Relaxed structures from a DFT study of these cases:
- interstitial O in CuAl2 (I4/mcm)
- a neutral Al vacancy in CuAl2 (I4/mcm)
- O trapped at a vacancy of Al in CuAl2 (I4/mcm)
- a neutral Cu vacancy in CuAl2 (I4/mcm)
- O trapped at a vacancy of Cu in CuAl2 (I4/mcm)
- O migration by the interstitial mechanism in CuAl2 (I4/mcm)

They can include metastable forms, forms that only their symmetry keeps from distorting, and reference structures, such as a clean host or a free molecule. Many lattices were held, and may come from another functional. Learned potentials proposed many of the starting structures, and made any amorphous part.

A supercell (64 Al, 32 Cu and 1 O atoms), relaxed in r2SCAN:
97
Lattice="0 -11.996 0 11.996 0 0 -5.998 -5.998 9.5943" pbc="T T T"
Al 4.004 -10.992 0.007
Al 0.971 -9.93 0.011
Al 6.944 -9.941 0.01
Al 5.054 -8.051 0.009
Al 11.027 -8.063 0.01
Al 2.06 -6.964 0.001
Al 7.994 -7.002 0.003
Al 9.86 -5.135 0.039
Al 6.932 -3.967 0.01
Al 5.064 -2.029 0.012
Al 2.137 -0.862 0.039
Al 8.031 -0.939 0.001
Cu 0.004 -12.017 1.183
Cu 6.008 -11.989 1.211
Cu 3.006 -8.987 1.21
Cu 8.994 -9.004 1.206
Cu -0.006 -5.975 1.185
Cu 5.991 -6.001 1.206
Cu 2.978 -2.995 1.183
Cu 9.02 -3.005 1.185
Al 3.965 -12.955 2.395
Al 9.931 -12.931 2.411
Al 2.04 -11.03 2.394
Al 8.036 -11.031 2.408
Al -0.952 -9.945 2.394
Al 5.052 -9.943 2.419
Al 0.954 -8.049 2.396
Al 6.947 -8.048 2.417
Al 3.964 -6.959 2.407
Al 9.957 -6.963 2.394
Al 2.064 -5.064 2.411
Al 8.033 -5.038 2.393
Al 5.05 -3.951 2.394
Al -0.948 -3.947 2.4
Al 0.949 -2.05 2.397
Al 6.946 -2.045 2.396
Cu -0.005 -11.998 3.583
Cu 5.999 -11.993 3.611
Cu 3.003 -8.996 3.611
Cu 8.998 -8.994 3.608
Cu 0.003 -6 3.585
Cu 6.002 -5.997 3.608
Cu 2.997 -3.005 3.583
Cu 8.995 -2.996 3.585
Al -0.952 -14.045 4.775
Al 5.043 -14.041 4.801
Al 2.03 -12.965 4.795
Al 8.046 -12.95 4.799
Al 3.929 -11.066 4.769
Al -2.044 -11.042 4.798
Al 0.954 -9.952 4.801
Al 6.954 -9.951 4.803
Al -0.952 -8.044 4.802
Al 5.045 -8.041 4.802
Al 2.045 -6.95 4.799
Al 8.069 -6.926 4.768
Al -2.029 -5.029 4.798
Al 3.953 -5.044 4.798
Al 0.95 -3.952 4.776
Al 6.951 -3.95 4.801
Cu -2.998 -15 5.986
Cu 2.995 -14.992 5.984
Cu 0.003 -12 5.984
Cu 6.002 -11.975 6.011
Cu -3.02 -8.996 6.008
Cu 3.021 -8.993 6.011
Cu -0.005 -5.998 5.987
Cu 5.999 -6.019 6.008
Al -0.943 -15.938 7.177
Al 5.037 -15.926 7.18
Al 0.942 -14.053 7.175
Al 6.961 -14.062 7.183
Al -1.994 -13.001 7.183
Al 3.946 -12.969 7.196
Al -3.865 -11.127 7.161
Al 2.026 -11.049 7.195
Al -0.932 -9.959 7.18
Al 0.932 -8.035 7.183
Al -2.026 -6.945 7.197
Al 3.868 -6.865 7.161
Al -3.945 -5.024 7.197
Al 1.994 -4.994 7.184
Al 4.912 -10.083 7.256
Al 7.085 -7.911 7.255
Cu -2.986 -14.994 8.395
Cu 2.988 -14.996 8.392
Cu 6 -12.074 8.396
Cu 0 -12.008 8.391
Cu -2.92 -8.999 8.394
Cu 2.921 -8.995 8.395
O 5.999 -8.997 8.398
Cu 0.001 -5.986 8.396
Cu 5.997 -5.919 8.394
Al -4.904 -10.09 9.525
Al 4.904 -7.902 9.525
Al 3.939 -17.027 9.593
Al -2.031 -11.056 9.593

A supercell (63 Al, 32 Cu and 1 O atoms), relaxed in r2SCAN:
96
Lattice="0 -11.996 0 11.996 0 0 -5.998 -5.998 9.5943" pbc="T T T"
Al 3.987 -10.991 0.01
Al 0.968 -9.948 0.011
Al 6.936 -9.936 0.008
Al 11.018 -8.095 0.02
Al 5.032 -8.032 0.011
Al 7.991 -6.987 0.008
Al 2.019 -6.937 0.002
Al 9.89 -5.134 0.039
Al 3.938 -5.02 0.004
Al 6.947 -3.968 0.012
Al 5.096 -2.021 0.022
Al 2.133 -0.894 0.04
Cu 0 -12.056 1.177
Cu 6.014 -11.979 1.21
Cu 2.99 -8.974 1.203
Cu 8.98 -9.013 1.204
Cu -0.039 -6.039 1.192
Cu 5.975 -5.989 1.202
Cu 3.042 -2.959 1.194
Cu 9.055 -3.005 1.178
Al 1.979 -4.978 2.275
Al 3.981 -12.94 2.409
Al 9.938 -12.94 2.402
Al 2.037 -11.035 2.39
Al 8.038 -11.036 2.398
Al -0.964 -9.981 2.392
Al 5.043 -9.942 2.413
Al 0.934 -8.071 2.406
Al 6.945 -8.042 2.412
Al 9.942 -6.982 2.407
Al 3.924 -6.923 2.407
Al 8.036 -5.039 2.39
Al -0.927 -3.978 2.398
Al 5.073 -3.932 2.407
Al 0.979 -2.071 2.397
Al 6.983 -2.034 2.395
Cu 0.006 -12.016 3.584
Cu 6.013 -11.994 3.615
Cu 2.995 -8.991 3.601
Cu 8.999 -9.011 3.612
Cu 0.011 -6.016 3.583
Cu 5.992 -5.995 3.6
Cu 3.015 -3.012 3.584
Cu 9.016 -3.009 3.585
Al -0.933 -14.063 4.771
Al 5.053 -14.036 4.805
Al 2.046 -12.966 4.797
Al 8.058 -12.952 4.811
Al -2.043 -11.056 4.81
Al 3.949 -11.054 4.769
Al 0.961 -9.959 4.797
Al 6.957 -9.955 4.792
Al -0.959 -8.054 4.806
Al 5.04 -8.039 4.78
Al 2.051 -6.948 4.794
Al 8.056 -6.949 4.769
Al 3.95 -5.051 4.794
Al -2.03 -5.047 4.798
Al 0.978 -3.979 4.782
Al 6.959 -3.961 4.797
Cu -2.99 -15.008 5.986
Cu 3.001 -14.999 5.984
Cu 0.01 -12.007 5.985
Cu 6.019 -11.974 6.024
Cu -3.023 -9.022 6.024
Cu 3.031 -8.997 6.006
Cu 0 -6.004 5.985
Cu 6 -6.033 6.005
Al -0.945 -15.941 7.182
Al 5.033 -15.944 7.181
Al 0.944 -14.052 7.181
Al 6.953 -14.069 7.172
Al -2.001 -12.995 7.167
Al 3.939 -12.974 7.183
Al 2.032 -11.043 7.197
Al 4.938 -10.096 7.245
Al -0.927 -9.953 7.173
Al 0.948 -8.033 7.183
Al 7.098 -7.939 7.245
Al -2.022 -6.942 7.184
Al 3.877 -6.876 7.17
Al -3.951 -5.034 7.197
Al 2 -5.002 7.188
Al -3.899 -11.098 7.251
O 5.98 -8.98 8.211
Cu -2.999 -14.985 8.394
Cu 2.981 -14.997 8.391
Cu 5.968 -12.101 8.406
Cu -0.012 -11.998 8.392
Cu -2.897 -8.97 8.409
Cu 2.936 -8.992 8.398
Cu 0.001 -5.981 8.395
Cu 5.993 -5.936 8.395
Al 5.092 -8.092 9.541
Al 3.944 -17.041 9.588
Al 2.045 -6.944 9.59

A supercell (63 Al, 32 Cu and 1 O atoms), relaxed in r2SCAN:
96
Lattice="0 -11.996 0 11.996 0 0 -5.998 -5.998 9.5943" pbc="T T T"
Al 1.874 -7.037 0.04
Al 4.037 -4.875 0.043
Al 6.982 -3.959 0
Cu -0.007 -12.023 1.19
Cu 6.022 -11.979 1.204
Cu 2.986 -9.026 1.196
Cu 8.976 -9.025 1.198
Cu -0.163 -6.077 1.202
Cu 6.025 -5.989 1.2
O 2.905 -5.906 1.185
Cu 9.023 -2.998 1.195
Cu 3.075 -2.837 1.205
Al 1.747 -4.748 2.143
Al 4.002 -7.003 2.347
Al 3.987 -12.891 2.433
Al 9.937 -12.938 2.414
Al 2.025 -11.041 2.404
Al 8.048 -11.049 2.414
Al -1.015 -10.023 2.406
Al 5.047 -9.95 2.403
Al 0.851 -8.143 2.444
Al 6.949 -8.051 2.404
Al 9.892 -6.99 2.431
Al 8.042 -5.028 2.406
Al -0.957 -3.958 2.38
Al 5.141 -3.853 2.447
Al 0.954 -2.044 2.379
Al 7.021 -1.988 2.409
Cu 0.002 -12.018 3.601
Cu 6.011 -11.982 3.617
Cu 2.991 -8.96 3.585
Cu 8.983 -9.01 3.614
Cu 0.033 -6.012 3.567
Cu 5.961 -5.996 3.586
Cu 3.006 -3.03 3.568
Cu 9.018 -3.003 3.604
Al -0.95 -14.047 4.792
Al 5.036 -14.028 4.797
Al 2.048 -12.954 4.792
Al 8.051 -12.938 4.825
Al -2.058 -11.049 4.825
Al 3.956 -11.044 4.793
Al 0.958 -9.96 4.793
Al 6.983 -9.981 4.819
Al 5.072 -8.075 4.814
Al -0.968 -8.039 4.796
Al 8.043 -6.957 4.793
Al 2.05 -6.946 4.799
Al -2.042 -5.05 4.792
Al 3.943 -5.052 4.797
Al 0.968 -3.973 4.788
Al 6.958 -3.959 4.794
Cu -2.998 -14.99 6.002
Cu 2.988 -14.999 5.975
Cu -0.007 -11.998 6.002
Cu 6 -11.999 6.022
Cu -2.993 -8.997 6.022
Cu 3.015 -9.005 5.987
Cu -0.004 -5.996 5.977
Cu 5.999 -6.018 5.985
Al 5.016 -15.979 7.19
Al -0.956 -15.94 7.193
Al 6.908 -14.073 7.153
Al 0.941 -14.04 7.193
Al 3.938 -12.969 7.192
Al -2.073 -12.924 7.179
Al 2.033 -11.04 7.203
Al 5.066 -9.957 7.212
Al -0.924 -9.91 7.156
Al 6.956 -8.067 7.211
Al 0.982 -8.02 7.192
Al -2.03 -6.94 7.196
Al 3.939 -6.944 7.164
Al -3.96 -5.037 7.201
Al 2.034 -5.04 7.174
Al -4.028 -10.969 7.312
Cu 2.981 -15.008 8.382
Cu -3.013 -14.947 8.4
Cu -0.052 -11.984 8.405
Cu 5.964 -12.027 8.417
Cu -2.975 -8.97 8.42
Cu 3.009 -9.001 8.387
Cu 0.008 -5.986 8.387
Cu 5.995 -6.012 8.383
Al 3.942 -17.062 9.576
Al -2.029 -17.021 9.583
Al -5.041 -15.982 9.591
Al 0.972 -15.972 9.585
Al -0.904 -14.095 9.58
Al 5.003 -14.096 9.586
Al 2.023 -12.97 9.583
Al 3.915 -11.065 9.571
Al -0.903 -8.006 9.589
Al 5.019 -8.022 9.565
Al -3.935 -6.917 9.57
Al 2.062 -6.947 9.579

A supercell (64 Al, 31 Cu and 1 O atoms), relaxed in r2SCAN:
96
Lattice="0 -11.996 0 11.996 0 0 -5.998 -5.998 9.5943" pbc="T T T"
Al 3.987 -10.998 -0.001
Al 9.951 -11.027 0.003
Al 1.986 -6.95 0.037
Al 1.135 -4.182 0.08
Al 10.935 -1.974 0.068
Cu 0 -11.966 1.201
Cu 6.001 -11.981 1.202
Cu 2.989 -8.982 1.204
Cu 9.013 -8.977 1.198
Cu 5.999 -6.016 1.2
O 0.002 -3.15 1.196
Cu 3.074 -3.008 1.202
Cu 8.919 -3.005 1.196
Al -1.129 -4.18 2.32
Al 1.05 -1.983 2.344
Al 3.972 -12.944 2.402
Al 9.878 -12.892 2.415
Al 2.041 -11.022 2.396
Al 8.01 -10.993 2.407
Al -0.947 -9.94 2.405
Al 5.056 -9.937 2.412
Al 6.954 -8.056 2.413
Al 0.943 -8.015 2.393
Al 4.032 -7.03 2.428
Al 10.013 -6.951 2.374
Al 8.029 -5.058 2.403
Al 5.065 -3.972 2.41
Al 6.926 -2.041 2.415
Al 2.172 -5.153 2.473
Cu 0.025 -5.978 3.505
Cu -0.002 -12.034 3.587
Cu 6.002 -11.992 3.611
Cu 3.002 -9.013 3.611
Cu 9.007 -8.989 3.603
Cu 6.017 -6.005 3.615
Cu 2.992 -2.996 3.591
Cu 9.016 -3.004 3.589
Al -0.958 -14.055 4.799
Al 5.048 -14.037 4.801
Al 8.037 -12.96 4.799
Al 2.074 -12.93 4.823
Al -2.055 -11.051 4.787
Al 3.974 -11.028 4.8
Al 6.961 -9.952 4.816
Al 0.948 -9.949 4.789
Al 5.052 -8.054 4.833
Al -0.943 -8.028 4.769
Al 2.034 -6.96 4.783
Al 8.049 -6.961 4.79
Al -2.046 -5.069 4.82
Al 3.955 -5.058 4.798
Al 0.952 -3.972 4.769
Al 6.949 -3.953 4.804
Cu -3.004 -15.002 5.992
Cu 2.998 -15 5.985
Cu -0.005 -12.005 5.981
Cu 6.001 -11.994 6.023
Cu -2.989 -9.005 6.002
Cu 3.002 -8.996 6.008
Cu -0.001 -6.002 5.971
Cu 6.001 -6 6.013
Al -0.956 -15.953 7.18
Al 5.059 -15.937 7.204
Al 0.942 -14.063 7.165
Al 6.948 -14.024 7.221
Al -2.057 -12.957 7.196
Al 3.971 -12.967 7.213
Al -3.956 -11.063 7.19
Al 2.032 -11.049 7.195
Al 5.049 -9.965 7.22
Al -0.943 -9.948 7.19
Al 6.946 -8.067 7.186
Al 0.95 -8.041 7.19
Al -2.03 -6.968 7.195
Al 3.932 -6.937 7.189
Al -3.953 -5.04 7.205
Al 2.029 -5.039 7.184
Cu -3.002 -14.988 8.393
Cu 2.996 -15.017 8.382
Cu -0.021 -12.009 8.377
Cu -3.018 -8.998 8.405
Cu 3.005 -8.997 8.403
Cu 0.001 -5.999 8.384
Cu 6.003 -6.042 8.409
Cu 5.972 -11.976 8.492
Al 3.827 -11.154 9.522
Al -5.037 -15.941 9.59
Al 0.949 -15.94 9.583
Al -0.955 -14.053 9.586
Al 5.054 -14.022 9.587
Al 1.972 -13.026 9.571
Al -2.037 -11.067 9.59
Al 0.935 -9.982 9.583
Al -0.932 -8.034 9.583
Al -3.874 -6.888 9.575
Al 2.037 -6.934 9.591
